Relaxed structures from a DFT study of one impact of a neutral 50 eV Ar atom on bare Si(100), with buckled dimers (p(2×2)); on a line that passes 0.80 Å from Si at the top and 1.31 Å from Si 1.4 Å below the top

They can include metastable forms, forms that only their symmetry keeps from distorting, and reference structures, such as a clean host or a free molecule. Many lattices were held, and may come from another functional. Learned potentials proposed many of the starting structures, and made any amorphous part.

A slab after an impact (32 H and 144 Si atoms, net moment 1.8 μB), relaxed in r2SCAN with the first 64 atoms held:
176
Lattice="10.8715 10.8715 0 -10.8715 10.8715 0 0 0 25.9" pbc="T T F"
H -1.903 3.509 2
H 3.515 3.532 2.007
H -0.791 4.62 2
H 4.622 4.638 2.007
H -4.622 6.233 2.007
H 0.791 6.251 2
H -3.515 7.339 2.007
H 1.903 7.362 2
H -7.338 8.945 2
H 3.533 8.945 2
H -1.92 8.968 2.007
H 8.951 8.968 2.007
H -6.227 10.056 2
H -0.814 10.074 2.007
H 4.644 10.056 2
H 10.057 10.074 2.007
H -10.057 11.669 2.007
H -4.644 11.687 2
H 0.814 11.669 2.007
H 6.227 11.687 2
H -8.951 12.775 2.007
H -3.533 12.798 2
H 1.92 12.775 2.007
H 7.338 12.798 2
H -1.903 14.381 2
H 3.515 14.404 2.007
H -0.791 15.492 2
H 4.621 15.51 2.007
H -4.622 17.105 2.007
H 0.791 17.123 2
H -3.515 18.211 2.007
H 1.903 18.234 2
Si 0 0 2.928
Si -2.718 2.718 2.928
Si 2.718 2.718 2.928
Si -5.436 5.436 2.928
Si 0 5.436 2.928
Si 5.436 5.436 2.928
Si -8.154 8.154 2.928
Si -2.718 8.154 2.928
Si 2.718 8.154 2.928
Si 8.154 8.154 2.928
Si -5.436 10.872 2.928
Si 0 10.872 2.928
Si 5.436 10.872 2.928
Si -2.718 13.589 2.928
Si 2.718 13.589 2.928
Si 0 16.307 2.928
Si -1.359 1.359 4.287
Si -4.077 4.077 4.287
Si 1.359 4.077 4.287
Si -6.795 6.795 4.287
Si -1.359 6.795 4.287
Si 4.077 6.795 4.287
Si -9.513 9.513 4.287
Si -4.077 9.513 4.287
Si 1.359 9.513 4.287
Si 6.795 9.513 4.287
Si -6.795 12.231 4.287
Si -1.359 12.231 4.287
Si 4.077 12.231 4.287
Si -4.077 14.948 4.287
Si 1.359 14.948 4.287
Si -1.359 17.666 4.287
Si 0.001 2.73 5.633
Si -2.74 5.449 5.629
Si -5.424 8.176 5.647
Si 0.01 8.156 5.624
Si -8.157 10.873 5.632
Si -2.708 10.865 5.639
Si 2.712 10.864 5.629
Si 8.146 10.866 5.636
Si -5.427 13.578 5.634
Si 5.433 13.599 5.611
Si -2.712 16.302 5.639
Si -0.003 19.029 5.613
Si 2.724 5.432 5.666
Si 5.436 8.151 5.668
Si -0.01 13.569 5.652
Si 1.864 15.449 6.485
Si 3.594 17.191 6.523
Si -1.367 4.114 6.95
Si -4.092 6.778 7.025
Si 1.351 6.827 6.999
Si -6.812 9.528 7.012
Si -1.33 9.491 6.997
Si 4.043 9.525 7.006
Si -9.503 12.236 6.969
Si -4.079 12.228 7.001
Si 1.366 12.191 7.008
Si 6.759 12.235 6.961
Si -6.769 14.918 7.006
Si -1.374 14.945 7.015
Si -4.052 17.643 7.01
Si -1.361 20.364 6.978
Si 4.182 14.874 7.146
Si 1.267 17.762 7.129
Si -2.745 2.751 8.24
Si -0.016 0.02 8.284
Si -0.029 5.469 8.325
Si -2.655 8.083 8.337
Si 5.4 10.9 8.34
Si 2.69 8.181 8.388
Si 0.029 10.825 8.392
Si -5.45 10.879 8.36
Si -8.126 13.543 8.35
Si 2.764 13.494 8.392
Si -2.746 13.599 8.376
Si -5.389 16.257 8.366
Si -0.032 16.288 8.417
Si -2.678 18.994 8.361
Si -5.434 5.487 8.51
Si -8.175 8.231 8.451
Si -1.4 1.401 9.542
Si 1.354 4.094 9.578
Si 4.097 6.774 9.62
Si -4.037 9.46 9.572
Si 6.778 9.518 9.584
Si 1.428 14.915 9.626
Si -3.998 4.014 9.746
Si -9.6 9.617 9.747
Si -1.349 12.228 9.659
Si -1.362 6.751 9.816
Si -6.794 12.201 9.802
Si -4.061 14.929 9.836
Si -1.364 17.672 9.836
Si -6.861 6.875 9.909
Si 1.356 9.511 9.868
Si 4.131 12.205 9.86
Si -0.092 2.801 10.85
Si 2.711 5.428 10.932
Si 5.443 8.156 10.936
Si -2.737 10.848 10.939
Si 8.072 10.968 10.851
Si 0.027 13.6 10.968
Si -5.312 8.292 11.132
Si -0.038 19.136 11.15
Si -2.671 5.292 11.197
Si -0.025 8.108 11.227
Si -8.255 10.92 11.153
Si 2.757 10.872 11.25
Si -5.47 13.57 11.201
Si 5.582 13.561 11.202
Si 2.594 16.213 11.158
Si -2.718 16.335 11.225
Si 1.209 1.503 12.256
Si -4.506 6.296 12.251
Si 9.38 9.676 12.254
Si 4.588 15.392 12.278
Si -1.597 9.42 12.437
Si -4.162 12.006 12.4
Si -1.131 15.038 12.412
Si -1.212 3.984 12.521
Si 4.066 4.215 12.465
Si 1.353 6.626 12.469
Si 6.646 6.802 12.479
Si 4.239 9.498 12.479
Si 6.893 12.093 12.519
Si 1.438 12.44 12.459
Si -5.471 9.907 12.943
Si 0.974 16.367 12.942
Si -7.848 9.576 13.057
Si -0.641 11.494 13.116
Si 1.301 18.744 13.064
Si 1.992 3.478 13.167
Si 3.403 7.448 13.176
Si 7.403 8.88 13.158
Si -3.77 8.302 13.267
Si 2.571 14.643 13.257
Si -2.218 13.087 13.486
Si -0.317 0.332 13.575
Si -2.033 2.038 13.562
Si 0.421 5.002 13.92
Si 4.966 5.89 13.87
Si 5.874 10.449 13.906
Si -9.636 9.662 14.642
